Relaxed point defects in ZnN6 (P21/c)

Each is one defect in a periodic cell, named by the atoms that it adds and removes. Nearby atoms may have rearranged, and its site needn't be the most stable one. Unless it was free, the lattice is the bulk crystal's, which may come from another functional.

One Zn vacancy (N96Zn15, charge -2), loosely relaxed in r2SCAN+rVV10:
111
Lattice="-6.1083 0 6.7497 -7.6254 0 -6.8129 0 -16.0526 0" pbc="T T T"
N -7.305 -3.802 -5.693
N -7.625 -0.695 -5.434
N -7.239 -4.782 -5.103
N -5.803 -12.571 -4.837
N -9.051 -8.554 -4.769
N -5.699 -8.642 -4.739
N -8.955 -11.49 -4.575
N -7.187 -5.831 -4.479
N -7.124 -1.012 -4.411
N -5.758 -11.596 -4.202
Zn -5.458 -6.729 -4.103
Zn -8.921 -6.667 -4.01
N -10.177 -1.571 -3.577
N -6.633 -1.29 -3.385
Zn -9.035 -9.876 -3.248
N -4.358 -14.423 -3.07
Zn -5.636 -9.739 -3.058
N -7.92 -13.933 -2.823
N -5.134 -4.185 -2.476
N -10.772 -10.306 -2.369
N -3.898 -10.256 -2.257
N -8.991 -7.591 -2.272
N -5.382 -7.593 -2.321
N -8.685 -4.261 -2.328
N -10.836 -14.935 -2.208
N -7.381 -10.192 -2.205
N -3.911 -14.899 -2.125
N -7.475 -14.581 -1.984
N -5.027 -3.227 -1.851
N -8.609 -3.257 -1.772
N -10.726 -11.317 -1.684
N -12.007 -3.231 -1.702
N -3.845 -11.249 -1.551
N -7.306 -11.112 -1.402
N -4.946 -7.116 -1.301
N -1.531 -6.796 -1.296
N -10.417 -15.393 -1.167
N -8.507 -7.205 -1.239
N -11.911 -6.897 -1.241
N -8.518 -2.2 -1.175
N -4.983 -2.212 -1.177
Zn -6.748 -1.177 -1.185
N -3.437 -15.394 -1.125
N -7.004 -15.255 -1.088
N -11.938 -2.189 -1.072
N -1.575 -2.174 -1.072
N -10.646 -12.257 -1.032
N -3.789 -12.169 -0.87
Zn -10.205 -1.292 -0.678
N -7.203 -11.936 -0.613
Zn -3.307 -1.303 -0.643
N -4.528 -6.678 -0.318
N -11.497 -6.434 -0.273
N -1.145 -6.287 -0.339
N -8.051 -6.865 -0.231
N -12.63 -9.553 -0.004
N -2.306 -9.338 -0.001
N -5.679 -9.588 0.241
N -9.322 -9.785 0.335
N -6.589 -4.188 0.399
Zn -10.491 -14.598 0.699
Zn -3.417 -14.63 0.752
N -6.71 -0.854 0.946
Zn -6.96 -14.915 1.026
N -12.226 -9.096 0.971
N -1.874 -8.936 0.986
N -9.996 -3.79 0.99
N -3.14 -3.809 0.964
N -8.687 -13.846 1.122
N -5.229 -13.875 1.154
N -8.855 -9.262 1.245
N -5.268 -9.12 1.204
N -6.486 -4.963 1.234
N -3.294 -0.557 1.239
N -10.25 -0.538 1.203
N -12.027 -13.567 1.273
N -1.914 -13.542 1.263
N -9.918 -4.783 1.559
N -3.054 -4.763 1.595
N -5.149 -12.845 1.797
N -1.678 -12.505 1.77
N -8.583 -12.886 1.863
N -6.266 -1.496 1.871
N -6.418 -5.803 2.122
N -8.361 -8.712 2.208
N -4.819 -8.623 2.217
N -9.857 -5.84 2.166
N -9.755 -1.005 2.205
N -2.991 -5.783 2.264
N -2.91 -1.074 2.263
N -5.032 -11.871 2.397
Zn -8.124 -6.745 2.493
N -8.439 -11.984 2.56
Zn -4.724 -6.661 2.664
N -5.845 -2.104 2.756
N -9.289 -1.451 3.158
N -7.111 -14.942 3.264
N -3.603 -14.493 3.621
Zn -4.85 -9.376 4.104
N -6.564 -15.299 4.235
Zn -8.302 -9.33 4.153
N -7.861 -4.078 4.28
N -6.584 -10.246 4.434
N -8.05 -7.339 4.452
N -4.46 -4.21 4.516
N -4.733 -7.382 4.558
N -6.561 -11.356 4.955
N -7.756 -3.158 4.96
N -6.017 -15.577 5.249
N -6.527 -12.397 5.431
Zn -6 -1.218 6.246

One Zn vacancy (N96Zn15, charge -1, atomic moments summing to 0.7 μB), loosely relaxed in r2SCAN+rVV10:
111
Lattice="-6.1083 0 6.7497 -7.6254 0 -6.8129 0 -16.0526 0" pbc="T T T"
N -7.325 -3.754 -5.665
N -7.607 -0.635 -5.458
N -7.251 -4.745 -5.096
N -5.842 -12.629 -4.871
N -9.035 -8.57 -4.786
N -5.688 -8.644 -4.688
N -8.932 -11.52 -4.548
N -7.194 -5.805 -4.49
N -7.127 -0.945 -4.423
N -5.835 -11.659 -4.227
Zn -5.456 -6.692 -4.157
Zn -8.923 -6.664 -4.051
N -10.185 -1.571 -3.579
N -6.647 -1.21 -3.388
N -4.329 -14.423 -3.083
Zn -9.024 -9.724 -3.139
Zn -5.629 -9.52 -2.877
N -7.863 -13.905 -2.819
N -5.145 -4.175 -2.49
N -10.76 -10.33 -2.385
N -3.901 -10.27 -2.281
N -8.956 -7.629 -2.313
N -5.379 -7.515 -2.322
N -8.709 -4.29 -2.307
N -10.846 -14.949 -2.211
N -7.349 -10.217 -2.208
N -3.902 -14.903 -2.129
N -7.456 -14.573 -1.976
N -5.052 -3.219 -1.861
N -8.616 -3.281 -1.767
N -10.699 -11.335 -1.692
N -12.04 -3.247 -1.701
N -3.843 -11.249 -1.556
N -7.269 -11.128 -1.398
N -8.488 -7.235 -1.27
N -4.942 -7.048 -1.295
N -1.537 -6.796 -1.283
N -10.45 -15.433 -1.173
N -11.907 -6.928 -1.224
N -8.521 -2.215 -1.182
N -5.016 -2.205 -1.185
Zn -6.777 -1.191 -1.186
N -3.445 -15.405 -1.125
N -7.021 -15.267 -1.078
N -11.965 -2.2 -1.078
N -1.594 -2.177 -1.072
N -10.61 -12.269 -1.034
N -3.759 -12.159 -0.863
Zn -10.221 -1.342 -0.688
N -7.163 -11.949 -0.607
Zn -3.334 -1.331 -0.637
N -8.046 -6.874 -0.267
N -4.527 -6.612 -0.313
N -11.499 -6.456 -0.257
N -1.154 -6.28 -0.329
N -2.298 -9.362 -0.01
N -12.593 -9.603 0.058
N -5.673 -9.556 0.23
N -9.297 -9.782 0.328
N -6.594 -4.162 0.45
Zn -10.47 -14.658 0.687
Zn -3.409 -14.637 0.738
Zn -6.951 -14.907 1.01
N -12.204 -9.129 1.031
N -1.863 -8.964 0.978
N -9.995 -3.773 0.972
N -3.16 -3.816 0.958
N -6.702 -0.836 0.959
N -8.693 -13.846 1.081
N -5.216 -13.881 1.15
N -12.019 -13.62 1.218
N -8.847 -9.255 1.244
N -5.255 -9.104 1.199
N -10.228 -0.561 1.187
N -3.288 -0.558 1.23
N -1.89 -13.597 1.333
N -6.487 -4.962 1.262
N -9.906 -4.765 1.542
N -3.067 -4.763 1.597
N -8.609 -12.877 1.817
N -5.148 -12.843 1.785
N -1.651 -12.539 1.806
N -6.267 -1.474 1.894
N -6.414 -5.827 2.126
N -8.37 -8.702 2.213
N -4.8 -8.626 2.218
N -9.84 -5.819 2.153
N -9.747 -1.026 2.198
N -2.997 -5.776 2.276
N -2.91 -1.075 2.257
N -5.045 -11.863 2.376
N -8.485 -11.968 2.508
Zn -8.123 -6.736 2.524
Zn -4.717 -6.659 2.698
N -5.856 -2.076 2.786
N -7.149 -14.921 3.236
N -9.295 -1.471 3.157
N -3.595 -14.483 3.622
Zn -4.846 -9.398 4.101
N -6.592 -15.306 4.192
Zn -8.295 -9.33 4.156
N -7.854 -4.068 4.26
N -6.58 -10.262 4.435
N -8.055 -7.345 4.468
N -4.494 -4.226 4.521
N -4.722 -7.417 4.573
N -6.568 -11.374 4.951
N -7.763 -3.157 4.95
N -6.038 -15.612 5.193
N -6.551 -12.418 5.424
Zn -6.021 -1.244 6.251

One Zn vacancy (N96Zn15, charge +1, atomic moments summing to 0.7 μB), loosely relaxed in r2SCAN+rVV10:
111
Lattice="-6.1083 0 6.7497 -7.6254 0 -6.8129 0 -16.0526 0" pbc="T T T"
N -7.37 -3.752 -5.722
N -7.513 -0.481 -5.622
N -8.966 -12.744 -5.298
N -7.267 -4.746 -5.158
N -6.469 -13.06 -5.107
N -8.333 -11.833 -4.759
N -6.946 -12.067 -4.557
N -9.071 -8.646 -4.551
N -7.187 -5.803 -4.554
N -7.11 -0.91 -4.58
N -5.631 -8.662 -4.549
Zn -5.459 -6.672 -4.182
Zn -8.906 -6.665 -4.11
N -10.187 -1.676 -3.641
N -6.725 -1.268 -3.542
N -4.366 -14.385 -3.088
N -7.89 -14.258 -2.876
Zn -9.013 -9.384 -2.648
Zn -5.595 -9.295 -2.601
N -5.261 -4.09 -2.588
N -8.633 -4.218 -2.476
N -10.769 -14.992 -2.401
N -10.709 -10.384 -2.366
N -7.287 -10.268 -2.273
N -3.879 -10.217 -2.254
N -5.428 -7.333 -2.258
N -8.878 -7.421 -2.228
N -3.971 -14.904 -2.142
N -7.489 -14.812 -1.948
N -8.541 -3.258 -1.857
N -5.145 -3.179 -1.904
N -12.055 -3.329 -1.676
N -10.705 -11.356 -1.629
N -3.84 -11.228 -1.569
N -7.203 -11.183 -1.462
N -10.455 -15.498 -1.349
N -11.856 -7.06 -1.171
N -1.582 -6.96 -1.171
N -8.456 -6.925 -1.204
N -4.998 -6.814 -1.249
N -8.484 -2.228 -1.202
N -5.06 -2.199 -1.177
N -3.532 -15.438 -1.144
N -11.965 -2.245 -1.119
N -1.597 -2.177 -1.13
N -7.074 -15.387 -0.966
N -10.694 -12.273 -0.938
N -3.788 -12.177 -0.93
Zn -10.219 -1.417 -0.776
Zn -6.783 -1.313 -0.79
N -7.093 -12.037 -0.707
Zn -3.341 -1.366 -0.738
N -4.603 -6.322 -0.288
N -11.479 -6.621 -0.177
N -8.065 -6.455 -0.232
N -1.224 -6.503 -0.178
N -5.662 -9.383 0.131
N -12.486 -9.724 0.225
N -9.12 -9.533 0.155
N -2.183 -9.668 0.262
Zn -10.277 -14.667 0.421
Zn -3.628 -14.784 0.749
N -6.578 -3.957 0.733
N -2.033 -13.448 0.947
N -10.011 -3.834 0.863
N -3.124 -3.838 0.927
N -10.124 -0.544 1.046
Zn -6.991 -14.804 1.103
N -8.705 -13.747 1.055
N -8.724 -9.072 1.134
N -5.257 -8.978 1.129
N -5.255 -13.803 1.163
N -12.128 -9.204 1.189
N -1.829 -9.164 1.235
N -6.631 -0.732 1.168
N -3.234 -0.628 1.164
N -11.993 -13.98 1.295
N -9.911 -4.768 1.521
N -6.477 -4.822 1.477
N -3.047 -4.764 1.598
N -8.686 -12.742 1.745
N -5.123 -12.743 1.748
N -6.27 -1.372 2.135
N -9.754 -1.024 2.098
N -8.302 -8.595 2.163
N -4.827 -8.557 2.179
N -9.841 -5.764 2.221
N -2.888 -1.158 2.2
N -4.972 -11.74 2.286
N -6.409 -5.759 2.26
N -2.99 -5.757 2.307
N -8.609 -11.799 2.392
Zn -8.131 -6.627 2.688
Zn -4.708 -6.6 2.789
N -5.925 -1.988 3.043
N -9.407 -1.489 3.091
N -7.193 -14.73 3.321
N -3.441 -14.51 3.411
Zn -8.25 -9.395 4.023
Zn -4.789 -9.448 3.986
N -6.595 -15.19 4.22
N -6.53 -10.279 4.431
N -7.873 -4.214 4.425
N -8.074 -7.439 4.533
N -4.63 -7.507 4.589
N -4.529 -4.341 4.61
N -6.469 -11.348 5.019
N -7.772 -3.233 5.007
N -5.984 -15.587 5.151
N -6.383 -12.352 5.567
Zn -6.017 -1.287 6.141

One N vacancy (N95Zn16, charge +1), loosely relaxed in r2SCAN+rVV10:
111
Lattice="-6.1083 0 6.7497 -7.6254 0 -6.8129 0 -16.0526 0" pbc="T T T"
Zn -7.672 -14.702 -6.139
N -7.281 -3.721 -5.662
N -7.558 -0.587 -5.603
N -7.229 -4.732 -5.128
N -5.936 -12.788 -4.963
Zn -8.886 -6.779 -4.885
N -9.091 -8.737 -4.702
N -5.663 -8.619 -4.592
N -7.201 -5.819 -4.558
N -7.102 -1.034 -4.572
N -9.155 -11.825 -4.416
N -5.848 -11.828 -4.342
Zn -5.463 -6.642 -4.095
N -10.138 -1.512 -3.615
N -6.678 -1.466 -3.596
Zn -9.036 -10.089 -3.251
N -4.347 -14.484 -3.174
N -7.805 -14.408 -3.135
Zn -5.624 -9.379 -2.711
N -5.258 -4.155 -2.499
N -8.648 -4.096 -2.513
N -10.753 -10.338 -2.325
N -7.351 -10.266 -2.279
N -3.915 -10.279 -2.31
N -3.93 -14.955 -2.212
N -10.793 -14.897 -2.199
N -7.378 -14.881 -2.176
N -5.423 -7.417 -2.24
N -8.693 -7.204 -2.033
N -11.991 -3.236 -1.862
N -8.562 -3.16 -1.856
N -5.152 -3.219 -1.844
N -3.845 -11.291 -1.627
N -10.714 -11.268 -1.528
N -7.234 -11.222 -1.516
N -10.393 -15.402 -1.173
N -6.919 -15.379 -1.172
N -3.481 -15.444 -1.197
N -1.58 -7.089 -1.174
N -11.893 -6.906 -1.22
N -5.005 -6.915 -1.22
N -11.936 -2.233 -1.168
N -8.501 -2.159 -1.156
N -1.636 -2.292 -1.089
N -5.069 -2.219 -1.15
N -3.737 -12.227 -0.974
N -8.591 -6.782 -1.012
N -10.641 -12.124 -0.771
N -7.087 -12.091 -0.787
Zn -3.345 -1.364 -0.694
Zn -10.234 -1.326 -0.71
Zn -6.777 -1.307 -0.726
N -4.613 -6.436 -0.25
N -1.131 -6.681 -0.187
N -11.541 -6.414 -0.241
N -2.336 -9.718 0.133
N -12.572 -9.555 0.143
N -9.192 -9.581 0.172
N -5.715 -9.507 0.193
Zn -10.361 -14.679 0.719
Zn -6.929 -14.68 0.731
Zn -3.526 -14.704 0.679
N -6.603 -3.882 0.886
N -9.987 -3.832 0.904
N -12.101 -13.813 1.129
N -8.648 -13.775 1.14
N -5.206 -13.792 1.142
N -1.786 -13.792 1.133
N -1.917 -9.239 1.083
N -12.18 -9.102 1.125
N -8.752 -9.101 1.116
N -3.222 -3.751 1.06
N -5.277 -9.08 1.167
N -10.216 -0.593 1.179
N -6.763 -0.594 1.174
N -3.322 -0.585 1.182
N -9.895 -4.787 1.528
N -6.512 -4.829 1.524
N -3.079 -4.746 1.607
N -8.561 -12.758 1.805
N -5.112 -12.767 1.796
N -1.678 -12.783 1.778
N -8.272 -8.61 2.122
N -4.802 -8.625 2.186
N -6.432 -5.851 2.198
N -9.837 -5.819 2.187
N -2.958 -5.815 2.198
N -9.765 -1.093 2.188
N -6.345 -1.104 2.192
N -2.905 -1.057 2.219
N -8.44 -11.804 2.431
N -4.995 -11.807 2.412
Zn -8.149 -6.671 2.698
Zn -4.691 -6.648 2.696
N -9.344 -1.57 3.146
N -5.956 -1.588 3.16
N -7.007 -14.481 3.576
N -3.539 -14.416 3.637
Zn -8.276 -9.551 3.874
Zn -4.811 -9.384 4.071
N -4.448 -4.173 4.295
N -7.907 -4.298 4.413
N -6.617 -14.96 4.545
N -6.544 -10.254 4.484
N -8.132 -7.507 4.549
N -4.639 -7.419 4.56
N -7.814 -3.325 5.015
N -6.479 -11.267 5.165
N -6.202 -15.461 5.568
N -6.392 -12.205 5.817
Zn -6.039 -1.376 6.087

One N vacancy (N95Zn16, charge -1), loosely relaxed in r2SCAN+rVV10:
111
Lattice="-6.1083 0 6.7497 -7.6254 0 -6.8129 0 -16.0526 0" pbc="T T T"
Zn -7.707 -14.695 -6.127
N -7.417 -3.945 -5.873
N -7.553 -0.626 -5.666
N -7.294 -4.852 -5.18
N -5.913 -12.811 -5.031
N -7.104 -1.13 -4.66
N -5.583 -8.664 -4.644
N -5.797 -11.856 -4.41
N -7.176 -5.819 -4.445
N -9.228 -11.957 -4.26
Zn -5.404 -6.701 -4.196
N -9.094 -8.513 -3.962
N -10.135 -1.61 -3.72
N -6.686 -1.607 -3.7
Zn -8.847 -6.547 -3.616
N -7.804 -14.597 -3.264
N -4.365 -14.403 -3.168
Zn -5.603 -9.414 -2.759
N -8.712 -4.172 -2.513
N -5.24 -4.19 -2.473
N -10.845 -15.062 -2.319
N -7.389 -15.04 -2.289
N -10.84 -10.399 -2.271
N -7.261 -10.362 -2.274
N -3.844 -10.232 -2.336
N -5.439 -7.439 -2.289
N -3.953 -14.895 -2.215
Zn -9.056 -9.284 -2.036
N -8.597 -3.235 -1.863
N -12.028 -3.254 -1.849
N -5.14 -3.239 -1.843
N -10.779 -11.445 -1.663
N -7.129 -11.39 -1.642
N -3.734 -11.198 -1.6
N -8.708 -7.19 -1.634
N -10.383 -15.506 -1.292
N -6.945 -15.499 -1.259
N -1.58 -7.085 -1.305
N -5.035 -6.953 -1.257
N -3.508 -15.413 -1.213
N -11.904 -6.921 -1.186
N -11.956 -2.235 -1.178
N -8.513 -2.224 -1.188
N -5.069 -2.218 -1.175
N -1.648 -2.226 -1.163
N -10.635 -12.438 -1.096
N -7.027 -12.373 -1.051
N -3.612 -12.106 -0.907
Zn -3.359 -1.335 -0.776
Zn -10.241 -1.4 -0.689
Zn -6.793 -1.399 -0.688
N -8.427 -6.819 -0.565
N -1.175 -6.688 -0.298
N -4.663 -6.486 -0.272
N -11.616 -6.422 -0.19
N -9.053 -9.558 -0.038
N -12.594 -9.604 0.136
N -5.581 -9.612 0.195
Zn -10.371 -14.602 0.504
Zn -6.934 -14.625 0.549
N -8.648 -8.641 0.639
Zn -3.498 -14.686 0.673
N -2.188 -9.504 0.822
N -3.053 -3.932 0.93
N -6.577 -3.761 0.876
N -10.055 -3.716 0.893
N -8.657 -13.792 1.044
N -12.102 -13.841 1.066
N -5.22 -13.822 1.079
N -1.792 -13.845 1.135
N -12.158 -9.143 1.095
N -6.791 -0.554 1.142
N -3.356 -0.623 1.121
N -10.209 -0.525 1.122
N -5.265 -9.122 1.185
N -9.948 -4.675 1.52
N -6.44 -4.701 1.526
N -2.967 -4.842 1.624
N -8.568 -12.775 1.716
N -5.157 -12.815 1.768
N -1.837 -9.016 1.803
N -1.713 -12.864 1.864
N -8.32 -8.466 1.862
N -2.917 -1.13 2.13
N -4.928 -8.613 2.232
N -9.841 -5.689 2.18
N -6.361 -5.703 2.211
N -9.77 -0.985 2.152
N -6.345 -1.027 2.164
N -5.069 -11.881 2.424
N -8.449 -11.836 2.36
N -2.914 -5.821 2.353
Zn -8.101 -6.651 2.557
Zn -4.682 -6.664 2.684
N -5.928 -1.484 3.134
N -9.356 -1.428 3.13
N -3.654 -14.628 3.522
Zn -8.303 -9.476 3.53
N -7.057 -14.46 3.58
Zn -4.862 -9.406 4.098
N -7.924 -4.2 4.291
N -4.502 -4.202 4.329
N -6.644 -10.226 4.429
N -8.122 -7.499 4.393
N -6.642 -14.934 4.541
N -4.571 -7.439 4.573
N -7.827 -3.247 4.919
N -6.587 -11.23 5.119
N -6.194 -15.433 5.551
N -6.496 -12.167 5.777
Zn -6.052 -1.353 6.012

One interstitial Zn atom (N96Zn17, charge +2), loosely relaxed in r2SCAN+rVV10:
113
Lattice="-6.1083 0 6.7497 -7.6254 0 -6.8129 0 -16.0526 0" pbc="T T T"
Zn -7.666 -14.685 -6.067
N -7.376 -3.736 -5.889
N -7.487 -0.575 -5.595
N -7.264 -4.681 -5.248
N -5.888 -12.864 -4.811
N -5.694 -8.592 -4.59
N -9.084 -8.531 -4.648
N -7.189 -5.69 -4.569
N -7.048 -1.064 -4.571
N -9.236 -11.804 -4.481
Zn -5.497 -6.602 -4.095
Zn -8.919 -6.543 -4.137
N -5.807 -12.104 -3.957
N -9.996 -1.601 -3.584
N -6.65 -1.522 -3.598
N -7.877 -14.622 -3.382
N -3.999 -14.9 -3.328
Zn -9.05 -9.232 -2.784
Zn -5.567 -9.317 -2.725
N -8.646 -4.092 -2.453
N -7.426 -14.977 -2.388
N -10.879 -15.118 -2.325
N -3.896 -10.265 -2.305
N -10.741 -10.212 -2.321
N -7.355 -10.194 -2.292
N -8.902 -7.327 -2.266
N -3.854 -15.218 -2.214
N -5.476 -7.392 -2.22
N -5.478 -4.29 -2.135
N -10.623 -11.286 -1.808
N -11.932 -3.181 -1.807
N -8.539 -3.145 -1.818
N -3.847 -11.336 -1.721
N -7.275 -11.208 -1.662
N -5.318 -3.299 -1.589
N -10.474 -12.337 -1.356
N -6.959 -15.331 -1.318
N -11.898 -6.931 -1.261
N -1.633 -2.14 -1.28
N -10.384 -15.408 -1.246
N -3.775 -12.349 -1.187
N -8.455 -6.881 -1.227
N -5.025 -6.948 -1.183
N -1.599 -6.87 -1.176
N -3.705 -15.581 -1.092
N -7.159 -12.182 -1.06
N -11.901 -2.148 -1.146
N -8.479 -2.124 -1.148
N -5.157 -2.222 -1.023
Zn -10.205 -1.311 -0.619
Zn -6.815 -1.229 -0.623
Zn -3.376 -1.654 -0.461
N -11.53 -6.507 -0.26
N -8.039 -6.454 -0.247
N -4.606 -6.521 -0.204
N -1.173 -6.398 -0.22
Zn -10.421 -13.861 -0.044
Zn -6.737 -13.867 -0.05
N -9.117 -9.666 0.249
N -5.692 -9.681 0.226
N -12.506 -9.643 0.164
N -2.275 -9.519 0.18
N -10.027 -4.067 0.536
Zn -3.497 -14.781 0.787
N -3.16 -3.782 0.802
N -12.061 -13.688 1.032
N -8.631 -13.736 0.98
N -1.795 -13.798 1.063
N -5.187 -13.733 1.099
N -12.166 -9.13 1.136
N -1.88 -9.037 1.147
N -6.682 -3.741 1.056
N -5.283 -9.168 1.172
N -8.733 -9.15 1.207
N -3.224 -0.658 1.24
N -9.943 -4.871 1.347
N -9.884 -0.791 1.302
N -6.906 -0.489 1.272
N -3.078 -4.705 1.482
N -6.545 -4.731 1.617
N -1.719 -12.767 1.716
N -8.539 -12.766 1.763
N -5.079 -12.82 1.911
Zn -8.521 -15.51 2.087
N -8.319 -8.623 2.214
N -4.839 -8.636 2.166
N -6.443 -5.789 2.221
N -9.883 -5.738 2.207
N -3.012 -5.686 2.193
N -9.867 -1.653 2.178
N -6.248 -1.027 2.158
N -2.781 -1.14 2.264
N -8.408 -11.896 2.484
Zn -4.711 -6.636 2.612
N -4.937 -11.998 2.695
Zn -8.175 -6.629 2.667
N -9.834 -2.415 3.033
N -5.643 -1.515 3.001
N -3.726 -14.813 3.487
N -7.2 -14.754 3.57
Zn -4.896 -9.311 4.069
Zn -8.291 -9.307 4.153
N -7.78 -4.233 4.352
N -4.375 -4.136 4.381
N -6.574 -10.243 4.492
N -4.665 -7.387 4.497
N -6.71 -15.102 4.565
N -8.166 -7.359 4.562
N -7.743 -3.231 4.897
N -6.489 -11.292 5.111
N -6.163 -15.448 5.567
N -6.381 -12.283 5.679
Zn -6.039 -1.465 6.195

One interstitial Zn atom (N96Zn17, charge -2), loosely relaxed in r2SCAN+rVV10:
113
Lattice="-6.1083 0 6.7497 -7.6254 0 -6.8129 0 -16.0526 0" pbc="T T T"
Zn -7.706 -14.692 -6.02
N -7.419 -3.89 -5.883
N -7.503 -0.641 -5.584
N -5.875 -12.685 -5.233
N -7.303 -4.825 -5.229
N -5.708 -11.617 -4.855
N -5.421 -8.472 -4.639
N -7.058 -1.158 -4.585
N -9.055 -8.688 -4.498
N -7.191 -5.823 -4.534
N -9.281 -11.864 -4.38
Zn -8.875 -6.775 -4.035
Zn -5.4 -6.547 -4.049
N -10.087 -1.567 -3.657
N -6.644 -1.646 -3.629
N -7.945 -14.849 -3.192
N -4.477 -14.504 -3.13
Zn -5.479 -9.267 -2.754
Zn -9.008 -9.622 -2.566
N -7.126 -10.212 -2.451
N -8.651 -4.169 -2.411
N -5.251 -4.151 -2.405
N -10.862 -10.212 -2.257
N -3.828 -10.239 -2.27
N -7.511 -15.155 -2.172
N -10.891 -15.076 -2.151
N -4.037 -14.944 -2.165
N -6.822 -11.397 -2.16
N -5.416 -7.309 -2.189
N -8.838 -7.457 -2.139
N -11.118 -11.389 -1.869
N -11.967 -3.17 -1.89
N -8.565 -3.221 -1.771
N -5.161 -3.212 -1.752
N -7.268 -12.43 -1.737
N -3.818 -11.225 -1.559
N -10.556 -12.378 -1.456
N -11.882 -6.746 -1.277
N -4.981 -6.848 -1.16
N -10.383 -15.454 -1.117
N -7.053 -15.475 -1.095
N -3.562 -15.412 -1.149
N -8.428 -6.936 -1.135
N -11.908 -2.224 -1.118
N -8.497 -2.202 -1.102
N -5.084 -2.205 -1.067
N -1.631 -2.21 -1.089
N -3.768 -12.146 -0.873
Zn -3.345 -1.317 -0.703
Zn -8.838 -12.151 -0.561
Zn -10.209 -1.343 -0.594
N -1.23 -6.625 -0.498
Zn -6.795 -1.352 -0.537
N -11.477 -6.233 -0.328
N -8.032 -6.438 -0.169
N -4.585 -6.402 -0.175
N -5.545 -9.583 0.17
N -12.639 -9.255 0.177
N -2.312 -9.611 0.325
Zn -3.587 -14.672 0.735
Zn -10.245 -14.578 0.792
Zn -7.155 -14.57 0.791
N -8.611 -10.811 0.841
N -8.514 -9.46 0.78
N -8.703 -13.393 1.006
N -3.081 -3.869 0.95
N -9.973 -3.68 1.007
N -12.088 -13.833 1.101
N -5.319 -13.836 1.149
N -12.105 -8.869 1.12
N -6.649 -3.684 1.058
N -1.842 -13.878 1.198
N -5.29 -9.083 1.172
N -3.375 -0.616 1.197
N -1.885 -9.143 1.286
N -10.163 -0.54 1.26
N -6.839 -0.534 1.293
N -2.984 -4.816 1.591
N -9.878 -4.669 1.586
N -6.527 -4.686 1.612
N -5.235 -12.788 1.778
N -1.764 -12.835 1.837
N -8.294 -8.828 1.848
N -8.502 -11.377 2.081
N -8.575 -12.644 2.194
N -5.031 -8.561 2.235
Zn -8.135 -6.922 2.19
N -9.793 -5.712 2.205
N -6.446 -5.744 2.199
N -2.901 -1.105 2.199
N -2.934 -5.827 2.271
N -9.76 -1.038 2.285
N -6.354 -0.999 2.299
N -5.147 -11.81 2.367
Zn -4.729 -6.622 2.64
N -9.378 -1.511 3.262
N -5.898 -1.443 3.258
N -7.084 -14.585 3.631
Zn -8.214 -9.729 3.585
N -3.745 -14.719 3.679
Zn -4.872 -9.282 4.158
N -8.099 -7.553 4.212
N -4.432 -4.045 4.189
N -7.899 -4.147 4.305
N -4.69 -7.282 4.544
N -6.672 -14.99 4.624
N -6.56 -10.267 4.553
N -7.807 -3.215 4.963
N -7.712 -7.07 5.248
N -6.492 -11.213 5.314
N -6.233 -15.441 5.661
N -6.418 -12.094 6.047
Zn -6.018 -1.349 6.087
